Relaxed surfaces of Er5Pd2Cu2 (I4/mmm)

Miller indices refer to the conventional cell with roughly a = 3.4 Å, c = 32.8 Å. A slab's termination, or an adsorbate's site, needn't be the most stable one. Unless it was free, the lattice is the bulk crystal's, which may come from another functional.

A (001) slab (2 Cu, 5 Er and 2 Pd atoms), relaxed in r2SCAN:
9
Lattice="3.427 0 0 0 3.427 0 0 0 28.9293" pbc="T T F"
Er 0 0 7.677
Cu 1.713 1.713 9.182
Er 0 0 11
Pd 1.713 1.713 12.737
Er 0 0 14.465
Pd 1.713 1.713 16.192
Er 0 0 17.929
Cu 1.713 1.713 19.748
Er 0 0 21.252

A (110) slab (10 Cu, 25 Er and 10 Pd atoms), relaxed in r2SCAN:
45
Lattice="4.8465 0 0 -2.4232 16.4705 0 0 0 24.9729" pbc="T T F"
Er 0 0 7.573
Er 0 3.447 7.587
Er 2.423 13.024 7.587
Er 0 6.839 7.766
Er 2.423 9.631 7.766
Pd 2.423 1.746 7.86
Cu 2.423 5.215 7.905
Cu 0 11.255 7.905
Pd 0 14.725 7.86
Pd 0 1.725 9.934
Cu 0 5.129 9.945
Cu 2.423 11.342 9.945
Pd 2.423 14.745 9.934
Er 2.423 0 10.063
Er 2.423 3.465 10.074
Er 2.423 6.891 10.107
Er 0 9.579 10.107
Er 0 13.005 10.074
Er 0 0 12.486
Pd 2.423 1.714 12.486
Er 0 3.421 12.486
Cu 2.423 5.154 12.486
Er 0 6.78 12.486
Er 2.423 9.691 12.486
Cu 0 11.316 12.486
Er 2.423 13.05 12.486
Pd 0 14.757 12.486
Er 2.423 0 14.91
Er 2.423 3.465 14.899
Er 2.423 6.891 14.866
Er 0 9.579 14.866
Er 0 13.005 14.899
Pd 0 1.725 15.039
Cu 0 5.129 15.028
Cu 2.423 11.342 15.028
Pd 2.423 14.745 15.039
Pd 2.423 1.746 17.113
Cu 2.423 5.215 17.068
Cu 0 11.255 17.068
Pd 0 14.725 17.113
Er 0 6.839 17.207
Er 2.423 9.631 17.207
Er 0 0 17.4
Er 0 3.447 17.386
Er 2.423 13.024 17.386

A (109) slab (10 Cu, 25 Er and 10 Pd atoms), relaxed in r2SCAN:
45
Lattice="3.427 0 0 -1.7135 22.5631 0 0 0 25.9638" pbc="T T F"
Er 0 4.846 7.681
Er 0 0.116 7.857
Er 1.713 17.948 7.98
Cu 1.713 2.538 8.081
Er 1.713 13.146 8.088
Er 1.713 8.257 8.243
Pd 0 15.539 8.318
Pd 0 20.366 8.272
Cu 0 10.692 8.401
Cu 1.713 0.218 10.13
Er 0 2.606 10.239
Pd 0 13.131 10.429
Pd 0 17.988 10.364
Cu 0 8.262 10.511
Er 1.713 15.594 10.543
Er 1.713 20.402 10.485
Er 1.713 5.832 10.637
Er 1.713 10.704 10.599
Er 0 0.298 12.632
Er 1.713 18.081 12.946
Cu 0 5.857 13.003
Er 1.713 8.307 13.018
Pd 0 10.755 13.013
Er 1.713 13.194 12.982
Pd 0 15.633 12.951
Cu 0 20.531 12.961
Er 1.713 3.528 13.331
Er 1.713 20.556 15.327
Er 1.713 10.795 15.421
Er 1.713 15.685 15.365
Er 1.713 5.986 15.479
Pd 0 13.257 15.535
Cu 0 18.127 15.453
Pd 0 8.401 15.6
Er 1.713 1.219 15.725
Cu 0 3.608 15.834
Pd 0 10.849 17.646
Cu 0 15.697 17.563
Pd 0 6.023 17.692
Er 1.713 18.131 17.721
Cu 0 1.287 17.883
Er 1.713 13.242 17.875
Er 1.713 8.44 17.983
Er 1.713 3.709 18.106
Er 0 21.542 18.283
